Relaxed point defects in MoC5ScW2Zr (P63mc)

Each is one defect in a periodic cell, named by the atoms that it adds and removes. Nearby atoms may have rearranged, and its site needn't be the most stable one. Unless it was free, the lattice is the bulk crystal's, which may come from another functional.

Cu in place of one Sc atom (C70CuMo14Sc13W28Zr14), relaxed in r2SCAN:
140
Lattice="-7.7072 -2.6699 0 6.1658 -5.3397 0 0 0 26.9438" pbc="T T T"
Mo -0.176 -5.397 0.053
Mo -4.586 -2.488 0.053
Mo 0.138 -0.124 0.053
C 1.512 -6.282 1.25
C -1.481 -6.229 1.25
C -3.105 -3.552 1.249
C 0.005 -3.583 1.249
C -6.197 -3.508 1.25
C -1.524 -0.874 1.249
C 3.083 -3.56 1.267
Sc -1.523 -4.476 2.702
Sc 1.524 -4.491 2.678
Sc -4.652 -4.414 2.678
Sc 4.669 -4.444 2.678
Sc -3.115 -1.783 2.702
Sc 0.014 -1.75 2.702
Cu 0 -7.12 2.822
C -1.519 -8 4.125
C -0.003 -5.364 4.125
C -3.08 -5.343 4.095
C 3.079 -5.34 4.095
C -4.643 -2.655 4.125
C -1.541 -2.67 4.096
C 1.543 -2.666 4.095
W -1.543 -6.233 5.335
W 1.54 -6.227 5.335
W -6.163 -3.56 5.335
W -3.082 -3.565 5.318
W 0.004 -3.557 5.318
W 3.083 -3.56 5.328
W -1.546 -0.888 5.318
C -3.082 -5.339 6.747
C 3.083 -5.341 6.747
C -1.541 -2.67 6.743
C 1.541 -2.669 6.747
C -1.541 -8.008 6.754
C 0.002 -5.341 6.754
C -4.626 -2.67 6.754
W -1.541 -6.23 8.128
W 1.541 -6.23 8.128
W -6.165 -3.559 8.128
W -3.082 -3.561 8.123
W 0 -3.558 8.123
W 3.083 -3.56 8.124
W -1.543 -0.89 8.123
C -3.083 -5.34 9.366
C -0.001 -5.338 9.369
C 3.083 -5.34 9.366
C -4.623 -2.67 9.369
C -1.541 -2.67 9.364
C 1.541 -2.67 9.366
C -0.001 -0.001 9.369
Zr 0 -7.12 10.805
Zr -4.624 -4.45 10.801
Zr -1.541 -4.45 10.802
Zr 1.542 -4.45 10.801
Zr 4.624 -4.45 10.801
Zr -3.083 -1.78 10.802
Zr 0 -1.78 10.802
C -1.542 -6.229 12.227
C 1.542 -6.229 12.227
C -6.166 -3.561 12.227
C -3.083 -3.56 12.226
C 0.001 -3.56 12.226
C 3.083 -3.56 12.227
C -1.542 -0.889 12.226
Mo -3.081 -5.339 13.477
Mo 0.002 -5.339 13.479
Mo 3.083 -5.341 13.477
Mo 6.164 -5.338 13.479
Mo -4.625 -2.672 13.479
Mo -1.541 -2.67 13.48
Mo 1.54 -2.669 13.477
C 0 -7.12 14.716
C 1.541 -4.45 14.717
C 4.625 -4.45 14.717
C -4.624 -4.449 14.717
C -1.541 -4.45 14.716
C -3.083 -1.78 14.716
C 0 -1.78 14.716
Sc -1.542 -6.23 16.146
Sc 1.542 -6.23 16.146
Sc -6.166 -3.56 16.146
Sc -3.083 -3.559 16.147
Sc 0 -3.56 16.147
Sc 3.083 -3.56 16.145
Sc -1.541 -0.89 16.147
C -3.084 -5.34 17.563
C 0 -5.34 17.563
C 3.084 -5.338 17.563
C -4.624 -2.67 17.563
C -1.541 -2.67 17.564
C 1.542 -2.671 17.563
C 0 0 17.563
W 0 -7.12 18.792
W 1.541 -4.451 18.79
W -4.625 -4.448 18.79
W -1.542 -4.45 18.793
W 4.626 -4.45 18.79
W -3.082 -1.779 18.793
W 0 -1.781 18.793
C -3.084 -5.34 20.213
C -0.001 -5.342 20.213
C 3.083 -5.339 20.213
C -7.705 -2.67 20.213
C -4.625 -2.668 20.213
C -1.541 -2.67 20.212
C 1.542 -2.671 20.213
W 0 -7.12 21.592
W -1.539 -4.451 21.593
W 1.539 -4.453 21.588
W 4.628 -4.45 21.588
W -4.626 -4.446 21.588
W -3.086 -1.782 21.593
W 0 -1.777 21.593
C -3.077 -5.337 22.829
C -0.004 -5.345 22.838
C 3.082 -5.347 22.829
C -7.7 -2.67 22.838
C -4.628 -2.664 22.838
C -1.541 -2.67 22.83
C 1.535 -2.666 22.829
Zr 3.083 -3.56 24.197
Zr -1.551 -6.237 24.286
Zr 1.54 -6.218 24.286
Zr -6.155 -3.565 24.286
Zr -3.08 -3.556 24.25
Zr -0.005 -3.56 24.25
Zr -1.539 -0.894 24.25
C 0 -7.12 25.707
C -4.609 -4.473 25.691
C 4.597 -4.451 25.691
C -1.559 -4.448 25.699
C 1.554 -4.425 25.691
C -3.073 -1.766 25.699
C 0.007 -1.796 25.699
Mo 3.235 -5.284 26.926
Mo -3.208 -5.236 26.926
Mo 1.514 -2.83 26.926
Mo -1.541 -2.67 26.936

Cu in place of one Zr atom (C70CuMo14Sc14W28Zr13), relaxed in r2SCAN:
140
Lattice="-7.7072 -2.6699 0 6.1658 -5.3397 0 0 0 26.9438" pbc="T T T"
Mo -1.54 -8.008 0.012
Mo -3.081 -5.339 0.012
Mo 0.002 -5.338 0.012
Mo 3.084 -5.338 0.012
Mo -4.622 -2.669 0.012
Mo -1.54 -2.669 0.013
Mo 1.544 -2.668 0.012
C -1.54 -6.228 1.248
C 1.543 -6.229 1.248
C -6.164 -3.559 1.248
C -3.082 -3.558 1.247
C 0.002 -3.559 1.247
C 3.084 -3.559 1.247
C -1.54 -0.889 1.247
Sc 0.002 -7.118 2.675
Sc -4.623 -4.449 2.676
Sc -1.54 -4.449 2.676
Sc 1.543 -4.449 2.676
Sc 4.626 -4.448 2.676
Sc -3.082 -1.778 2.676
Sc 0.002 -1.779 2.676
C -3.081 -5.339 4.091
C 0.001 -5.336 4.091
C 3.084 -5.338 4.091
C -4.62 -2.669 4.091
C -1.54 -2.669 4.091
C 1.544 -2.668 4.091
C 0 -0.001 4.091
W -1.538 -6.23 5.318
W 1.54 -6.229 5.318
W -6.164 -3.556 5.318
W -3.08 -3.561 5.316
W 0.003 -3.557 5.316
W 3.084 -3.559 5.321
W -1.543 -0.889 5.316
C -1.541 -8.008 6.734
C -3.08 -5.338 6.733
C 0.002 -5.338 6.734
C 3.083 -5.34 6.733
C -4.623 -2.67 6.734
C -1.54 -2.669 6.737
C 1.542 -2.667 6.733
W -1.536 -6.234 8.115
W 1.536 -6.23 8.115
W -6.162 -3.552 8.115
W -3.08 -3.563 8.113
W 0.004 -3.555 8.113
W 3.084 -3.559 8.12
W -1.544 -0.888 8.113
C -1.502 -7.986 9.357
C 0.002 -5.383 9.357
C -3.081 -5.346 9.361
C 3.078 -5.336 9.36
C -1.54 -2.669 9.358
C 1.549 -2.665 9.361
C -4.662 -2.647 9.357
Zr -1.509 -4.485 10.749
Zr -3.129 -1.788 10.749
Zr 0.017 -1.733 10.748
Cu 0.001 -7.119 10.797
Zr 1.517 -4.501 10.794
Zr -4.655 -4.401 10.794
Zr 4.683 -4.445 10.795
C 1.518 -6.274 12.231
C -1.488 -6.228 12.231
C -0.005 -3.585 12.218
C 3.085 -3.559 12.225
C -6.191 -3.515 12.231
C -3.1 -3.54 12.219
C -1.514 -0.882 12.219
Mo -0.193 -5.406 13.446
Mo -4.582 -2.467 13.447
Mo 0.157 -0.136 13.447
Mo 3.281 -5.271 13.532
Mo -3.237 -5.203 13.532
Mo 1.505 -2.873 13.532
Mo -1.539 -2.669 13.46
C 0.002 -7.119 14.72
C -4.606 -4.466 14.721
C -1.569 -4.46 14.719
C 4.604 -4.455 14.721
C 1.55 -4.426 14.721
C 0.027 -1.799 14.719
C -3.076 -1.748 14.72
Sc -1.548 -6.232 16.161
Sc 1.545 -6.22 16.162
Sc -6.157 -3.564 16.162
Sc -3.076 -3.55 16.181
Sc -0.008 -3.559 16.18
Sc 3.085 -3.559 16.228
Sc -1.534 -0.898 16.181
C -1.536 -8.007 17.575
C -3.08 -5.338 17.578
C 0.002 -5.342 17.575
C 3.086 -5.339 17.578
C -4.625 -2.667 17.575
C -1.539 -2.669 17.574
C 1.543 -2.669 17.578
W 0.002 -7.119 18.807
W -1.54 -4.451 18.807
W 1.541 -4.452 18.809
W -4.624 -4.445 18.809
W 4.631 -4.449 18.809
W -3.082 -1.777 18.807
W 0.005 -1.779 18.807
C -3.08 -5.338 20.226
C 0.001 -5.34 20.227
C 3.085 -5.34 20.226
C -7.703 -2.669 20.227
C -4.622 -2.667 20.227
C -1.539 -2.669 20.224
C 1.542 -2.668 20.226
W 0.002 -7.119 21.604
W -4.622 -4.448 21.605
W -1.54 -4.448 21.604
W 1.543 -4.449 21.605
W 4.627 -4.449 21.605
W -3.08 -1.779 21.604
W 0.002 -1.779 21.604
C -3.081 -5.339 22.846
C 0.002 -5.339 22.846
C 3.085 -5.338 22.846
C -7.705 -2.669 22.846
C -4.622 -2.669 22.846
C -1.539 -2.669 22.846
C 1.544 -2.669 22.846
Zr -1.539 -6.228 24.279
Zr 1.544 -6.229 24.279
Zr -6.164 -3.559 24.279
Zr -3.081 -3.559 24.279
Zr 0.002 -3.559 24.279
Zr 3.085 -3.559 24.279
Zr -1.54 -0.889 24.279
C 0.002 -7.118 25.703
C -4.622 -4.448 25.703
C -1.54 -4.448 25.703
C 1.543 -4.449 25.703
C 4.626 -4.449 25.703
C -3.081 -1.779 25.703
C 0.002 -1.779 25.703

Cu in place of one W atom (C70CuMo14Sc14W27Zr14), relaxed in r2SCAN:
140
Lattice="-7.7072 -2.6699 0 6.1658 -5.3397 0 0 0 26.9438" pbc="T T T"
Mo -1.533 -8.003 0.026
Mo -3.082 -5.35 0.026
Mo -0.01 -5.335 0.026
Mo 3.105 -5.34 0.017
Mo -4.635 -2.651 0.017
Mo -1.553 -2.689 0.017
Mo 1.541 -2.67 0.002
C -1.541 -6.23 1.283
C 1.539 -6.232 1.256
C -6.166 -3.555 1.262
C -3.08 -3.561 1.256
C -0.004 -3.563 1.262
C 3.087 -3.562 1.262
C -1.542 -0.887 1.256
Sc -4.637 -4.439 2.643
Sc 1.557 -4.445 2.643
Sc -0.003 -1.796 2.643
Sc 0.001 -7.119 2.704
Sc 4.624 -4.451 2.704
Sc -1.543 -4.449 2.704
Sc -3.083 -1.78 2.662
C -3.137 -5.303 4.13
C 0.059 -5.312 4.13
C 3.092 -5.338 4.107
C -4.63 -2.663 4.107
C -1.544 -2.679 4.107
C 1.541 -2.67 4.104
C -0.005 -0.065 4.13
Cu -1.541 -6.23 5.147
W 1.549 -6.201 5.318
W -6.184 -3.583 5.333
W -3.112 -3.568 5.318
W 0.029 -3.565 5.333
W 3.073 -3.532 5.333
W -1.52 -0.911 5.318
C 3.094 -5.328 6.736
C -4.64 -2.666 6.736
C -1.536 -2.685 6.736
C -3.185 -5.281 6.817
C 0.102 -5.281 6.817
C 1.541 -2.67 6.768
C 0 -0.118 6.817
W -1.541 -6.23 8.009
W 1.554 -6.221 8.125
W -6.175 -3.571 8.129
W -3.097 -3.553 8.125
W 0.014 -3.562 8.129
W 3.078 -3.546 8.129
W -1.54 -0.906 8.125
C -1.546 -8 9.34
C -3.072 -5.341 9.34
C -0.006 -5.348 9.34
C 3.085 -5.341 9.371
C -4.625 -2.667 9.371
C -1.544 -2.671 9.371
C 1.541 -2.67 9.38
Zr -0.001 -7.119 10.779
Zr -4.623 -4.451 10.798
Zr -1.541 -4.451 10.779
Zr 1.54 -4.45 10.798
Zr 4.625 -4.449 10.779
Zr -3.083 -1.78 10.797
Zr 0 -1.778 10.798
C -1.541 -6.23 12.213
C 1.538 -6.231 12.222
C -6.163 -3.558 12.221
C -3.08 -3.562 12.222
C -0.003 -3.559 12.221
C 3.083 -3.563 12.221
C -1.541 -0.887 12.222
Mo -1.539 -8.006 13.472
Mo -3.081 -5.344 13.472
Mo -0.004 -5.34 13.472
Mo 3.083 -5.339 13.473
Mo -4.625 -2.671 13.473
Mo -1.54 -2.67 13.473
Mo 1.541 -2.67 13.475
C 0 -7.119 14.713
C -4.624 -4.45 14.713
C -1.541 -4.45 14.713
C 1.541 -4.45 14.713
C 4.625 -4.45 14.713
C -3.083 -1.78 14.715
C 0 -1.779 14.713
Sc -1.541 -6.23 16.147
Sc 1.541 -6.23 16.145
Sc -6.166 -3.56 16.146
Sc -3.083 -3.56 16.145
Sc 0 -3.56 16.146
Sc 3.083 -3.56 16.146
Sc -1.541 -0.89 16.145
C -3.083 -5.34 17.566
C 0 -5.34 17.566
C 3.083 -5.339 17.566
C -4.625 -2.67 17.566
C -1.541 -2.67 17.566
C 1.541 -2.67 17.566
C 0 0 17.566
W 0 -7.119 18.796
W 1.542 -4.45 18.795
W 4.625 -4.45 18.796
W -4.624 -4.449 18.795
W -1.542 -4.45 18.796
W -3.083 -1.78 18.797
W -0.001 -1.78 18.795
C -3.083 -5.34 20.219
C 0 -5.34 20.219
C 3.083 -5.34 20.219
C -4.625 -2.669 20.219
C -1.542 -2.67 20.219
C 1.541 -2.67 20.218
C 0 0 20.219
W 0 -7.119 21.6
W 1.541 -4.45 21.599
W 4.624 -4.45 21.6
W -4.624 -4.45 21.599
W -1.542 -4.45 21.6
W -3.083 -1.78 21.6
W 0 -1.78 21.599
C -3.082 -5.34 22.844
C 0 -5.34 22.844
C 3.083 -5.341 22.844
C 6.165 -5.339 22.844
C -4.624 -2.669 22.844
C -1.543 -2.67 22.844
C 1.541 -2.67 22.842
Zr -1.541 -6.23 24.288
Zr 1.541 -6.228 24.284
Zr -6.164 -3.56 24.275
Zr -3.084 -3.561 24.284
Zr -0.001 -3.559 24.275
Zr 3.082 -3.561 24.275
Zr -1.54 -0.89 24.284
C 0.001 -7.122 25.705
C -4.625 -4.451 25.707
C -1.539 -4.448 25.705
C 1.541 -4.448 25.707
C 4.622 -4.449 25.705
C -3.083 -1.78 25.708
C 0.002 -1.78 25.707

Cu in place of one Mo atom (C70CuMo13Sc14W28Zr14), relaxed in r2SCAN:
140
Lattice="-7.7072 -2.6699 0 6.1658 -5.3397 0 0 0 26.9438" pbc="T T T"
Cu 0 0 0.038
Mo -3 -5.372 0.064
Mo -4.693 -2.725 0.064
Mo -1.555 -2.582 0.064
C -1.556 -6.198 1.209
C 1.527 -6.237 1.241
C -6.131 -3.563 1.209
C -3.083 -3.56 1.24
C 3.096 -3.569 1.241
C 0.001 -3.544 1.241
C -1.562 -0.919 1.209
Sc -0.005 -7.113 2.667
Sc -4.608 -4.468 2.693
Sc 4.621 -4.457 2.667
Sc -1.534 -4.426 2.693
Sc 1.541 -4.45 2.67
Sc -3.107 -1.785 2.693
Sc 0.008 -1.779 2.667
C -3.081 -5.34 4.087
C 0 -5.339 4.083
C 3.083 -5.34 4.083
C -4.625 -2.672 4.087
C -1.543 -2.668 4.087
C 1.542 -2.67 4.083
C 0 0 4.082
W -1.541 -6.228 5.309
W 1.542 -6.227 5.319
W -6.164 -3.561 5.309
W -3.083 -3.56 5.323
W 0.002 -3.562 5.319
W 3.08 -3.561 5.319
W -1.544 -0.89 5.309
C -3.084 -5.34 6.737
C 0 -5.339 6.738
C 3.082 -5.341 6.738
C -4.624 -2.669 6.737
C -1.541 -2.67 6.737
C 1.542 -2.67 6.738
C 0 0 6.736
W -1.542 -6.23 8.116
W 1.541 -6.23 8.119
W -6.166 -3.56 8.116
W -3.083 -3.56 8.12
W 0 -3.56 8.119
W 3.083 -3.56 8.119
W -1.541 -0.89 8.116
C -3.083 -5.34 9.362
C 0 -5.34 9.362
C 3.083 -5.34 9.362
C -4.625 -2.67 9.362
C -1.541 -2.669 9.362
C 1.542 -2.669 9.362
C 0 0 9.36
Zr 0 -7.119 10.798
Zr -4.624 -4.449 10.799
Zr -1.542 -4.45 10.799
Zr 1.541 -4.45 10.8
Zr 4.624 -4.45 10.798
Zr -3.083 -1.78 10.799
Zr 0 -1.78 10.798
C -1.542 -6.23 12.225
C 1.541 -6.23 12.226
C -6.166 -3.56 12.225
C -3.083 -3.56 12.225
C 0 -3.56 12.226
C 3.083 -3.56 12.226
C -1.541 -0.89 12.225
Mo -3.082 -5.34 13.478
Mo -0.001 -5.34 13.481
Mo 3.084 -5.341 13.481
Mo -4.625 -2.67 13.478
Mo -1.541 -2.669 13.478
Mo 1.542 -2.669 13.481
Mo 0 0 13.477
C 0 -7.119 14.72
C -1.541 -4.45 14.72
C -4.625 -4.45 14.72
C 1.541 -4.45 14.72
C 4.624 -4.45 14.72
C -3.083 -1.78 14.72
C 0 -1.781 14.72
Sc -1.541 -6.229 16.154
Sc 1.541 -6.23 16.154
Sc -6.166 -3.56 16.154
Sc -3.083 -3.56 16.153
Sc 0 -3.56 16.154
Sc 3.083 -3.56 16.154
Sc -1.542 -0.89 16.154
C -3.083 -5.34 17.574
C -0.001 -5.34 17.574
C 3.084 -5.34 17.574
C -4.624 -2.67 17.574
C -1.541 -2.67 17.574
C 1.541 -2.669 17.574
C 0 0 17.574
W 0 -7.119 18.804
W -4.623 -4.45 18.805
W -1.542 -4.449 18.805
W 1.541 -4.45 18.803
W 4.624 -4.45 18.804
W -3.083 -1.781 18.805
W 0 -1.78 18.804
C -3.084 -5.338 20.226
C -0.001 -5.339 20.225
C 3.083 -5.341 20.225
C -4.622 -2.669 20.226
C -1.542 -2.672 20.226
C 1.542 -2.67 20.225
C 0 0 20.224
W 0.002 -7.122 21.607
W -1.543 -4.451 21.609
W -4.625 -4.448 21.609
W 1.541 -4.45 21.601
W 4.626 -4.447 21.607
W -3.081 -1.78 21.609
W -0.003 -1.78 21.607
C -0.002 -5.35 22.843
C 3.093 -5.336 22.843
C 1.533 -2.663 22.843
C 0 0 22.846
C -3.082 -5.34 22.851
C -4.625 -2.671 22.851
C -1.542 -2.669 22.851
Zr -1.544 -6.24 24.297
Zr 1.567 -6.222 24.259
Zr -6.174 -3.552 24.297
Zr -3.083 -3.56 24.299
Zr -0.007 -3.586 24.259
Zr 3.064 -3.541 24.259
Zr -1.531 -0.887 24.297
C 0.03 -7.097 25.712
C -1.541 -4.47 25.702
C -4.642 -4.44 25.702
C 1.541 -4.45 25.664
C 4.589 -4.435 25.712
C -3.066 -1.77 25.702
C 0.005 -1.818 25.712
Mo 0.044 -5.345 26.929
Mo 3.065 -5.299 26.929
Mo 1.515 -2.706 26.929

Cu in place of one C atom (C69CuMo14Sc14W28Zr14), relaxed in r2SCAN:
140
Lattice="-7.7072 -2.6699 0 6.1658 -5.3397 0 0 0 26.9438" pbc="T T T"
Mo 3.171 -5.292 0.012
Mo -1.544 -2.77 0.012
Mo -4.71 -2.618 0.012
C 1.523 -6.223 1.241
C -3.08 -3.579 1.241
C -0.013 -3.566 1.248
C 3.095 -3.568 1.248
C -6.165 -3.546 1.248
C -1.527 -0.878 1.241
Cu -1.541 -6.23 1.26
Sc -4.609 -4.477 2.683
Sc 1.51 -4.449 2.683
Sc -3.083 -1.78 2.67
Sc 0.016 -1.753 2.683
Sc 0.098 -7.179 2.833
Sc 4.524 -4.505 2.833
Sc -1.539 -4.335 2.833
C 3.062 -5.35 4.133
C -3.087 -5.338 4.12
C 0.004 -5.337 4.12
C -4.605 -2.682 4.133
C 1.541 -2.67 4.109
C -1.54 -2.647 4.133
C 0.001 -0.005 4.12
W -1.541 -6.23 5.353
W 1.542 -6.229 5.363
W -6.167 -3.57 5.359
W -3.084 -3.56 5.363
W 0.009 -3.556 5.359
W 3.075 -3.554 5.359
W -1.541 -0.891 5.363
C -3.084 -5.339 6.77
C 0.002 -5.339 6.77
C 3.083 -5.338 6.774
C -4.626 -2.671 6.774
C -1.54 -2.671 6.774
C 1.541 -2.67 6.775
C 0 -0.002 6.77
W -1.541 -6.23 8.148
W 1.541 -6.229 8.151
W -6.166 -3.559 8.151
W -3.083 -3.56 8.151
W 0 -3.561 8.151
W 3.084 -3.559 8.151
W -1.541 -0.89 8.151
C -1.541 -8.009 9.389
C -3.082 -5.34 9.389
C -0.001 -5.34 9.389
C 3.084 -5.339 9.391
C -4.625 -2.67 9.391
C -1.541 -2.671 9.391
C 1.541 -2.67 9.39
Zr 0 -7.12 10.819
Zr -4.624 -4.45 10.818
Zr 4.624 -4.45 10.819
Zr -1.542 -4.449 10.819
Zr 1.541 -4.45 10.818
Zr -3.083 -1.78 10.817
Zr 0 -1.78 10.818
C -1.541 -6.23 12.236
C 1.542 -6.229 12.237
C -6.165 -3.56 12.237
C -3.083 -3.559 12.237
C 0 -3.559 12.237
C 3.082 -3.56 12.237
C -1.542 -0.891 12.237
Mo -1.541 -8.008 13.488
Mo -3.082 -5.341 13.488
Mo -0.002 -5.34 13.488
Mo 3.08 -5.34 13.486
Mo -4.622 -2.672 13.486
Mo -1.54 -2.667 13.486
Mo 1.541 -2.67 13.486
C -0.001 -7.12 14.72
C -1.541 -4.45 14.72
C -4.624 -4.449 14.72
C 1.542 -4.45 14.72
C 4.625 -4.449 14.72
C -3.083 -1.78 14.721
C 0 -1.78 14.72
Sc -1.541 -6.23 16.145
Sc 1.541 -6.23 16.142
Sc -6.166 -3.56 16.143
Sc -3.083 -3.56 16.142
Sc 0 -3.56 16.143
Sc 3.083 -3.56 16.143
Sc -1.542 -0.89 16.142
C -3.083 -5.339 17.553
C 0.001 -5.34 17.553
C 3.083 -5.34 17.553
C -4.624 -2.67 17.553
C -1.542 -2.67 17.553
C 1.541 -2.67 17.553
C -0.001 -0.001 17.553
W -0.001 -7.12 18.778
W -1.54 -4.45 18.778
W 1.542 -4.45 18.777
W -4.624 -4.449 18.777
W 4.624 -4.449 18.778
W -3.083 -1.78 18.777
W -0.001 -1.78 18.777
C -3.082 -5.339 20.195
C 0 -5.341 20.195
C 3.084 -5.338 20.194
C 6.165 -5.339 20.195
C -4.626 -2.669 20.194
C -1.541 -2.672 20.194
C 1.541 -2.67 20.196
W -0.003 -7.117 21.571
W -1.542 -4.454 21.571
W 1.54 -4.452 21.568
W -4.621 -4.45 21.568
W 4.629 -4.448 21.571
W -3.083 -1.78 21.568
W -0.002 -1.777 21.568
C -1.542 -8.002 22.815
C -3.076 -5.343 22.815
C -0.006 -5.344 22.815
C 3.084 -5.343 22.809
C -4.622 -2.667 22.809
C -1.545 -2.67 22.809
C 1.541 -2.67 22.806
Zr 1.544 -6.227 24.227
Zr -6.159 -3.556 24.227
Zr -3.087 -3.559 24.227
Zr -0.007 -3.556 24.227
Zr 3.083 -3.567 24.227
Zr -1.541 -0.894 24.227
Zr -1.541 -6.23 24.297
C -4.643 -4.428 25.639
C 1.57 -4.445 25.639
C -0.01 -1.807 25.639
C 0.007 -7.109 25.685
C 4.63 -4.461 25.685
C -1.554 -4.449 25.685
C -3.083 -1.78 25.697
Mo 0.207 -5.252 26.848
Mo -3.263 -5.204 26.848
Mo -0.027 -0.223 26.848
Mo 1.541 -2.67 26.936
